Relaxed structures from a DFT study of SiH4 adsorbed on Si-terminated tetragonal MoSi2(112) precovered with 4.0 N(CH3)2 per nm²

They can include metastable forms and reference structures, such as a clean host or a free molecule. Learned potentials proposed many of the starting structures, and made any amorphous part.

A slab (C10H34Mo24N5Si61), relaxed in rev-vdW-DF2 with the first 48 atoms held:
134
Lattice="12.8556 0 0 -3.222 9.6417 0 0 0 27.5" pbc="T T F"
Si 3.178 3.18 6
Si 9.606 3.18 6
Si -0.039 6.394 6
Si 6.389 6.394 6
Si 3.172 9.608 6
Si 9.6 9.608 6
Si 5.609 2.397 6.673
Si 12.036 2.397 6.673
Si 2.392 5.611 6.673
Si 8.82 5.611 6.673
Si -0.825 8.825 6.673
Si 5.603 8.825 6.673
Mo 1.581 1.583 7.321
Mo 8.009 1.583 7.321
Mo 4.793 4.797 7.321
Mo 11.22 4.797 7.321
Mo 1.576 8.011 7.321
Mo 8.004 8.011 7.321
Si 3.982 0.769 7.968
Si 10.41 0.769 7.968
Si 0.765 3.983 7.968
Si 7.193 3.983 7.968
Si 3.977 7.197 7.968
Si 10.404 7.197 7.968
Si 3.196 3.199 8.641
Si 9.624 3.199 8.641
Si -0.02 6.413 8.641
Si 6.407 6.413 8.641
Si 3.191 9.627 8.641
Si 9.619 9.627 8.641
Mo 5.597 2.385 9.289
Mo 12.024 2.385 9.289
Mo 2.38 5.599 9.289
Mo 8.808 5.599 9.289
Mo -0.836 8.813 9.289
Mo 5.591 8.813 9.289
Si 1.57 1.571 9.937
Si 7.997 1.571 9.937
Si 4.781 4.785 9.937
Si 11.209 4.785 9.937
Si 1.564 7.999 9.937
Si 7.992 7.999 9.937
Si 4 0.787 10.609
Si 10.428 0.787 10.609
Si 0.784 4.001 10.609
Si 7.212 4.001 10.609
Si 3.995 7.215 10.609
Si 10.423 7.215 10.609
Mo 9.624 3.193 11.249
Mo 6.401 6.412 11.237
Mo 3.192 9.624 11.247
Mo 3.198 3.198 11.253
Mo -0.019 6.414 11.258
Mo 9.614 9.629 11.264
Si 5.616 8.832 11.841
Si 5.62 2.394 11.864
Si 12.036 2.41 11.87
Si 2.39 5.617 11.863
Si 8.834 5.618 11.863
Si -0.823 8.833 11.877
Si 4.786 4.79 12.733
Si 1.576 8.003 12.745
Si 1.588 1.576 12.765
Si 7.989 1.586 12.752
Si 11.21 4.783 12.798
Si 8.003 8.004 12.755
Mo 4.018 0.794 13.135
Mo 0.807 4.013 13.146
Mo 7.223 4.025 13.122
Mo 4.006 7.222 13.145
Mo 10.42 7.215 13.135
Mo 10.441 0.806 13.16
Si 3.192 3.145 13.833
Si 9.578 3.175 13.835
Si -0.043 6.37 13.836
Si 6.367 6.38 13.807
Si 3.132 9.6 13.844
Si 9.631 9.588 13.848
Si 5.616 8.886 14.288
Si -0.685 2.403 14.488
Si 5.649 2.53 14.466
Si 2.548 5.562 14.484
Si 8.783 5.739 14.489
Si -0.648 8.745 14.507
N 5.817 2.33 16.201
N 11.957 2.467 16.228
H 7.878 2.798 16.194
N 2.667 5.511 16.221
N 8.603 5.887 16.216
H 1.453 0.938 16.348
H -0.564 4.551 16.28
H 3.692 7.344 16.327
N -0.68 8.768 16.262
H 1.706 3.644 16.444
H 6.756 4.866 16.362
H 10.32 7.089 16.362
H 11.395 0.446 16.468
H 3.854 1.65 16.499
H 0.538 7.06 16.498
H 7.499 1.123 16.677
C 7.158 2.179 16.747
C -1.097 3.773 16.846
H 5.11 0.448 16.896
C 11.234 1.427 16.939
C 4.854 1.529 16.933
H 10.141 1.62 16.944
H 10.681 4.045 16.866
C 1.792 0.122 17.004
C 2.262 4.381 17.041
C 7.424 5.494 16.967
C 3.422 6.496 16.973
C 9.484 6.744 16.985
C 0.002 7.806 17.105
H 6.859 6.388 17.295
H 4.356 6.057 17.381
H 8.938 7.635 17.359
H 3.148 3.884 17.481
H 5.804 8.746 17.488
H -2.328 9.323 17.482
H 2.408 0.564 17.81
H 7.177 2.475 17.811
H 2.828 6.877 17.825
H -0.705 7.27 17.77
H 0.748 8.308 17.754
H -0.724 3.77 17.886
H 1.615 4.714 17.874
H 7.707 4.927 17.875
H 9.888 6.21 17.868
H 11.575 1.377 17.989
H 4.825 1.839 17.994
Si 5.413 8.93 18.918
H 3.93 9.029 19.02
H 9.252 0.537 19.447
H 5.889 7.763 19.716

A slab (C10H34Mo24N5Si61), relaxed in rev-vdW-DF2 with the first 48 atoms held:
134
Lattice="12.8556 0 0 -3.222 9.6417 0 0 0 27.5" pbc="T T F"
Si 3.178 3.18 6
Si 9.606 3.18 6
Si -0.039 6.394 6
Si 6.389 6.394 6
Si 3.172 9.608 6
Si 9.6 9.608 6
Si 5.609 2.397 6.673
Si 12.036 2.397 6.673
Si 2.392 5.611 6.673
Si 8.82 5.611 6.673
Si -0.825 8.825 6.673
Si 5.603 8.825 6.673
Mo 1.581 1.583 7.321
Mo 8.009 1.583 7.321
Mo 4.793 4.797 7.321
Mo 11.22 4.797 7.321
Mo 1.576 8.011 7.321
Mo 8.004 8.011 7.321
Si 3.982 0.769 7.968
Si 10.41 0.769 7.968
Si 0.765 3.983 7.968
Si 7.193 3.983 7.968
Si 3.977 7.197 7.968
Si 10.404 7.197 7.968
Si 3.196 3.199 8.641
Si 9.624 3.199 8.641
Si -0.02 6.413 8.641
Si 6.407 6.413 8.641
Si 3.191 9.627 8.641
Si 9.619 9.627 8.641
Mo 5.597 2.385 9.289
Mo 12.024 2.385 9.289
Mo 2.38 5.599 9.289
Mo 8.808 5.599 9.289
Mo -0.836 8.813 9.289
Mo 5.591 8.813 9.289
Si 1.57 1.571 9.937
Si 7.997 1.571 9.937
Si 4.781 4.785 9.937
Si 11.209 4.785 9.937
Si 1.564 7.999 9.937
Si 7.992 7.999 9.937
Si 4 0.787 10.609
Si 10.428 0.787 10.609
Si 0.784 4.001 10.609
Si 7.212 4.001 10.609
Si 3.995 7.215 10.609
Si 10.423 7.215 10.609
Mo 9.624 3.193 11.248
Mo 6.401 6.412 11.238
Mo 3.192 9.623 11.247
Mo 3.198 3.198 11.253
Mo -0.019 6.413 11.258
Mo 9.614 9.629 11.264
Si 5.616 8.831 11.84
Si 5.62 2.393 11.865
Si 12.035 2.411 11.871
Si 2.389 5.617 11.862
Si 8.834 5.618 11.862
Si -0.823 8.832 11.876
Si 4.786 4.791 12.732
Si 1.575 8.002 12.747
Si 1.588 1.577 12.762
Si 7.988 1.586 12.752
Si 11.209 4.782 12.798
Si 8.002 8.004 12.756
Mo 4.016 0.793 13.133
Mo 0.807 4.014 13.149
Mo 7.223 4.024 13.123
Mo 4.006 7.221 13.145
Mo 10.421 7.216 13.135
Mo 10.44 0.805 13.158
Si 3.188 3.146 13.834
Si 9.577 3.172 13.835
Si -0.045 6.371 13.835
Si 6.368 6.38 13.809
Si 3.128 9.602 13.846
Si 9.632 9.589 13.848
Si 5.612 8.889 14.286
Si -0.684 2.396 14.49
Si 5.629 2.545 14.466
Si 2.537 5.575 14.483
Si 8.791 5.735 14.487
Si -0.648 8.746 14.506
N 5.781 2.354 16.203
N 11.938 2.45 16.23
H 7.875 2.634 16.175
N 2.652 5.523 16.219
N 8.618 5.878 16.213
H -0.717 4.553 16.27
H 3.835 7.259 16.315
N -0.669 8.768 16.262
H 1.449 0.928 16.364
H 1.554 3.736 16.441
H 6.815 4.782 16.361
H 10.296 7.133 16.357
H 11.475 0.403 16.473
H 3.765 1.866 16.527
H 0.575 7.077 16.481
H 7.35 1.008 16.696
C 7.106 2.092 16.745
C -1.207 3.746 16.834
H 10.557 3.95 16.837
H 4.908 0.56 16.94
C 11.254 1.378 16.932
H 10.151 1.514 16.912
C 1.801 0.112 17.014
C 4.753 1.66 16.955
C 2.113 4.461 17.049
C 7.475 5.41 16.976
C 3.465 6.46 16.973
C 9.483 6.745 16.987
C 0.022 7.804 17.095
H 4.337 5.95 17.429
H 6.885 6.268 17.353
H 8.915 7.607 17.393
H 5.853 8.681 17.502
H -2.309 9.303 17.499
H 2.929 3.927 17.573
H -0.681 7.246 17.747
H 2.421 0.556 17.816
H 7.16 2.407 17.803
H 1.432 4.869 17.82
H 9.922 6.203 17.848
H 2.876 6.921 17.789
H 0.754 8.308 17.758
H -0.849 3.775 17.88
H 7.802 4.819 17.853
H 11.574 1.352 17.99
H 4.76 1.995 18.01
Si 5.494 8.845 18.943
H 4.018 9.008 19.074
H 9.397 0.411 19.491
H 5.93 7.64 19.705

A slab (C10H34Mo24N5Si61), relaxed in rev-vdW-DF2 with the first 48 atoms held:
134
Lattice="12.8556 0 0 -3.222 9.6417 0 0 0 27.5" pbc="T T F"
Si 3.178 3.18 6
Si 9.606 3.18 6
Si -0.039 6.394 6
Si 6.389 6.394 6
Si 3.172 9.608 6
Si 9.6 9.608 6
Si 5.609 2.397 6.673
Si 12.036 2.397 6.673
Si 2.392 5.611 6.673
Si 8.82 5.611 6.673
Si -0.825 8.825 6.673
Si 5.603 8.825 6.673
Mo 1.581 1.583 7.321
Mo 8.009 1.583 7.321
Mo 4.793 4.797 7.321
Mo 11.22 4.797 7.321
Mo 1.576 8.011 7.321
Mo 8.004 8.011 7.321
Si 3.982 0.769 7.968
Si 10.41 0.769 7.968
Si 0.765 3.983 7.968
Si 7.193 3.983 7.968
Si 3.977 7.197 7.968
Si 10.404 7.197 7.968
Si 3.196 3.199 8.641
Si 9.624 3.199 8.641
Si -0.02 6.413 8.641
Si 6.407 6.413 8.641
Si 3.191 9.627 8.641
Si 9.619 9.627 8.641
Mo 5.597 2.385 9.289
Mo 12.024 2.385 9.289
Mo 2.38 5.599 9.289
Mo 8.808 5.599 9.289
Mo -0.836 8.813 9.289
Mo 5.591 8.813 9.289
Si 1.57 1.571 9.937
Si 7.997 1.571 9.937
Si 4.781 4.785 9.937
Si 11.209 4.785 9.937
Si 1.564 7.999 9.937
Si 7.992 7.999 9.937
Si 4 0.787 10.609
Si 10.428 0.787 10.609
Si 0.784 4.001 10.609
Si 7.212 4.001 10.609
Si 3.995 7.215 10.609
Si 10.423 7.215 10.609
Mo 9.624 3.193 11.248
Mo 6.401 6.412 11.238
Mo 3.192 9.624 11.247
Mo 3.198 3.198 11.253
Mo -0.019 6.413 11.258
Mo 9.614 9.63 11.264
Si 5.617 8.831 11.84
Si 5.62 2.393 11.865
Si 12.036 2.41 11.871
Si 2.39 5.617 11.862
Si 8.833 5.619 11.862
Si -0.822 8.832 11.876
Si 4.786 4.791 12.733
Si 1.575 8.003 12.748
Si 1.588 1.577 12.762
Si 7.988 1.587 12.751
Si 11.209 4.782 12.798
Si 8.003 8.004 12.758
Mo 4.016 0.794 13.133
Mo 0.807 4.014 13.149
Mo 7.223 4.025 13.123
Mo 4.007 7.222 13.144
Mo 10.422 7.215 13.134
Mo 10.44 0.805 13.159
Si 3.186 3.147 13.835
Si 9.576 3.173 13.834
Si -0.045 6.373 13.836
Si 6.368 6.381 13.81
Si 3.128 9.604 13.847
Si 9.632 9.591 13.848
Si 5.606 8.896 14.285
Si -0.688 2.402 14.489
Si 5.624 2.552 14.466
Si 2.533 5.581 14.484
Si 8.792 5.733 14.485
Si -0.656 8.754 14.505
N 5.778 2.364 16.203
N 11.941 2.46 16.23
H 7.871 2.652 16.174
N 2.653 5.532 16.219
N 8.627 5.873 16.213
H -0.707 4.562 16.268
H 3.854 7.256 16.31
N -0.669 8.779 16.261
H 1.433 0.928 16.365
H 1.558 3.742 16.445
H 6.813 4.797 16.37
H 10.329 7.097 16.35
H 11.485 0.413 16.477
H 3.765 1.858 16.523
H 0.597 7.103 16.477
H 7.35 1.032 16.721
C 7.103 2.116 16.75
C -1.198 3.756 16.835
H 10.566 3.965 16.841
C 11.265 1.387 16.938
H 10.161 1.521 16.928
C 1.793 0.115 17.015
H 4.921 0.569 16.954
C 4.754 1.667 16.958
C 7.473 5.435 16.975
C 3.482 6.458 16.968
C 9.506 6.733 16.981
C 2.121 4.466 17.05
C 0.033 7.821 17.092
H 6.883 6.307 17.323
H 4.354 5.938 17.413
H 8.955 7.611 17.375
H 5.826 8.691 17.413
H -2.313 9.298 17.501
H 2.942 3.932 17.566
H -0.664 7.251 17.74
H 2.41 0.565 17.816
H 7.154 2.446 17.804
H 1.446 4.872 17.829
H 2.909 6.92 17.795
H 0.756 8.332 17.759
H -0.836 3.785 17.879
H 7.786 4.865 17.87
H 9.93 6.192 17.85
H 11.599 1.361 17.992
H 4.753 2.013 18.009
Si 5.9 8.792 18.901
H 8.554 0.456 19.343
H 7.323 8.7 19.335
H 5.125 7.677 19.516

A slab (C10H34Mo24N5Si61), relaxed in rev-vdW-DF2 with the first 48 atoms held:
134
Lattice="12.8556 0 0 -3.222 9.6417 0 0 0 27.5" pbc="T T F"
Si 3.178 3.18 6
Si 9.606 3.18 6
Si -0.039 6.394 6
Si 6.389 6.394 6
Si 3.172 9.608 6
Si 9.6 9.608 6
Si 5.609 2.397 6.673
Si 12.036 2.397 6.673
Si 2.392 5.611 6.673
Si 8.82 5.611 6.673
Si -0.825 8.825 6.673
Si 5.603 8.825 6.673
Mo 1.581 1.583 7.321
Mo 8.009 1.583 7.321
Mo 4.793 4.797 7.321
Mo 11.22 4.797 7.321
Mo 1.576 8.011 7.321
Mo 8.004 8.011 7.321
Si 3.982 0.769 7.968
Si 10.41 0.769 7.968
Si 0.765 3.983 7.968
Si 7.193 3.983 7.968
Si 3.977 7.197 7.968
Si 10.404 7.197 7.968
Si 3.196 3.199 8.641
Si 9.624 3.199 8.641
Si -0.02 6.413 8.641
Si 6.407 6.413 8.641
Si 3.191 9.627 8.641
Si 9.619 9.627 8.641
Mo 5.597 2.385 9.289
Mo 12.024 2.385 9.289
Mo 2.38 5.599 9.289
Mo 8.808 5.599 9.289
Mo -0.836 8.813 9.289
Mo 5.591 8.813 9.289
Si 1.57 1.571 9.937
Si 7.997 1.571 9.937
Si 4.781 4.785 9.937
Si 11.209 4.785 9.937
Si 1.564 7.999 9.937
Si 7.992 7.999 9.937
Si 4 0.787 10.609
Si 10.428 0.787 10.609
Si 0.784 4.001 10.609
Si 7.212 4.001 10.609
Si 3.995 7.215 10.609
Si 10.423 7.215 10.609
Mo 9.624 3.193 11.248
Mo 6.401 6.412 11.238
Mo 3.192 9.623 11.248
Mo 3.198 3.199 11.253
Mo -0.019 6.413 11.258
Mo 9.614 9.63 11.264
Si 5.617 8.831 11.84
Si 5.62 2.393 11.865
Si 12.035 2.411 11.871
Si 2.39 5.617 11.862
Si 8.833 5.618 11.862
Si -0.822 8.832 11.876
Si 4.786 4.791 12.733
Si 1.575 8.002 12.748
Si 1.588 1.577 12.76
Si 7.988 1.586 12.751
Si 11.209 4.782 12.798
Si 8.003 8.004 12.758
Mo 4.016 0.793 13.132
Mo 0.807 4.014 13.15
Mo 7.223 4.024 13.123
Mo 4.007 7.221 13.145
Mo 10.422 7.216 13.134
Mo 10.44 0.805 13.157
Si 3.185 3.147 13.834
Si 9.576 3.171 13.835
Si -0.045 6.372 13.836
Si 6.369 6.381 13.811
Si 3.127 9.604 13.847
Si 9.632 9.59 13.848
Si 5.606 8.896 14.285
Si -0.683 2.395 14.489
Si 5.62 2.555 14.466
Si 2.532 5.582 14.484
Si 8.795 5.731 14.485
Si -0.651 8.751 14.505
N 5.766 2.369 16.204
N 11.939 2.448 16.23
H 7.867 2.591 16.172
N 2.649 5.533 16.219
N 8.636 5.865 16.213
H -0.751 4.554 16.267
H 3.892 7.226 16.31
N -0.66 8.777 16.261
H 1.44 0.925 16.369
H 1.514 3.768 16.444
H 6.835 4.769 16.372
H 10.331 7.099 16.351
H 11.513 0.394 16.476
H 3.738 1.926 16.527
H 0.606 7.103 16.474
H 7.296 0.991 16.729
C 7.083 2.082 16.752
C -1.226 3.739 16.833
H 10.534 3.925 16.837
C 11.275 1.365 16.935
H 10.17 1.482 16.917
C 1.8 0.111 17.017
H 4.855 0.606 16.966
C 4.721 1.709 16.963
C 7.497 5.4 16.981
C 3.494 6.443 16.97
C 9.518 6.718 16.985
C 2.079 4.489 17.052
C 0.041 7.818 17.091
H 4.348 5.904 17.427
H 6.904 6.258 17.356
H 8.965 7.585 17.4
H 5.848 8.656 17.407
H -2.305 9.292 17.502
H 2.878 3.945 17.592
H -0.655 7.247 17.738
H 2.417 0.559 17.819
H 7.146 2.416 17.803
H 1.396 4.918 17.811
H 9.956 6.166 17.84
H 2.926 6.927 17.788
H 0.765 8.329 17.759
H -0.866 3.776 17.878
H 7.828 4.815 17.86
H 11.603 1.345 17.991
H 4.73 2.061 18.011
Si 5.919 8.755 18.895
H 8.543 0.405 19.339
H 7.343 8.693 19.329
H 5.169 7.622 19.508

A slab (C10H34Mo24N5Si61), relaxed in rev-vdW-DF2 with the first 48 atoms held:
134
Lattice="12.8556 0 0 -3.222 9.6417 0 0 0 27.5" pbc="T T F"
Si 3.178 3.18 6
Si 9.606 3.18 6
Si -0.039 6.394 6
Si 6.389 6.394 6
Si 3.172 9.608 6
Si 9.6 9.608 6
Si 5.609 2.397 6.673
Si 12.036 2.397 6.673
Si 2.392 5.611 6.673
Si 8.82 5.611 6.673
Si -0.825 8.825 6.673
Si 5.603 8.825 6.673
Mo 1.581 1.583 7.321
Mo 8.009 1.583 7.321
Mo 4.793 4.797 7.321
Mo 11.22 4.797 7.321
Mo 1.576 8.011 7.321
Mo 8.004 8.011 7.321
Si 3.982 0.769 7.968
Si 10.41 0.769 7.968
Si 0.765 3.983 7.968
Si 7.193 3.983 7.968
Si 3.977 7.197 7.968
Si 10.404 7.197 7.968
Si 3.196 3.199 8.641
Si 9.624 3.199 8.641
Si -0.02 6.413 8.641
Si 6.407 6.413 8.641
Si 3.191 9.627 8.641
Si 9.619 9.627 8.641
Mo 5.597 2.385 9.289
Mo 12.024 2.385 9.289
Mo 2.38 5.599 9.289
Mo 8.808 5.599 9.289
Mo -0.836 8.813 9.289
Mo 5.591 8.813 9.289
Si 1.57 1.571 9.937
Si 7.997 1.571 9.937
Si 4.781 4.785 9.937
Si 11.209 4.785 9.937
Si 1.564 7.999 9.937
Si 7.992 7.999 9.937
Si 4 0.787 10.609
Si 10.428 0.787 10.609
Si 0.784 4.001 10.609
Si 7.212 4.001 10.609
Si 3.995 7.215 10.609
Si 10.423 7.215 10.609
Mo -0.023 6.41 11.25
Mo 9.624 9.624 11.243
Mo 3.198 3.194 11.251
Mo 9.624 3.199 11.254
Mo 6.41 6.409 11.254
Mo 3.186 9.632 11.259
Si -0.816 8.833 11.844
Si 5.608 2.409 11.877
Si 12.031 2.411 11.875
Si 2.398 5.622 11.867
Si 8.826 5.611 11.867
Si 5.608 8.834 11.871
Si 1.583 1.584 12.72
Si 8.021 1.576 12.749
Si 1.588 7.992 12.748
Si 8.001 7.992 12.742
Si 4.794 4.779 12.774
Si 11.215 4.777 12.774
Mo 10.443 0.784 13.119
Mo 0.803 4.013 13.13
Mo 4.006 7.22 13.128
Mo 10.438 7.226 13.149
Mo 4.01 0.802 13.157
Mo 7.232 4.013 13.151
Si 3.179 3.148 13.841
Si -0.022 6.324 13.844
Si 6.393 6.354 13.835
Si 3.214 9.572 13.838
Si 9.594 9.565 13.809
Si 9.631 3.107 13.853
Si -0.671 8.75 14.287
Si -0.512 2.244 14.48
Si 5.833 2.312 14.499
Si 2.571 5.575 14.472
Si 8.973 5.559 14.486
Si 5.864 8.71 14.49
H 8.557 1.195 16.2
N -0.496 2.202 16.235
N 5.585 2.333 16.237
N 9.039 5.581 16.227
N 2.434 5.694 16.201
N 5.851 8.791 16.237
H 5.548 4.444 16.27
H 10.321 7.243 16.275
H 3.52 7.495 16.298
H 1.306 3.925 16.44
H 11.452 4.097 16.361
H 5.33 0.25 16.476
H 0.531 0.384 16.531
H 7.856 3.857 16.494
H 6.335 6.773 16.576
C 8.704 0.377 16.921
H 3.904 1.223 16.93
C 5.016 1.196 16.939
C 11.539 3.167 16.945
C 5.18 3.588 16.855
H 4.076 3.67 16.905
C 2.818 6.903 16.904
H 11.66 0.316 16.99
C -0.294 0.964 16.971
C 1.545 4.854 16.978
C 9.821 6.551 16.968
H 10.515 2.784 17.12
C 8.336 4.648 17.087
H 1.934 7.537 17.125
C 6.186 7.708 17.136
H 0.592 5.378 17.199
H -0.453 8.414 17.398
H 7.761 0.246 17.488
H 9.486 0.686 17.64
H 10.594 6.047 17.583
H 7.56 5.161 17.686
H 9.184 7.142 17.654
H 7.121 7.925 17.69
H 9.036 4.173 17.801
H -0.87 3.411 17.927
H 5.576 3.661 17.885
H 2.012 4.59 17.947
H 3.297 6.651 17.869
H 5.389 7.543 17.886
H -0.018 1.196 18.016
H 5.349 1.197 17.993
Si -0.492 8.322 18.887
H -0.29 6.906 19.309
H -1.816 8.8 19.379
H 0.589 9.167 19.469
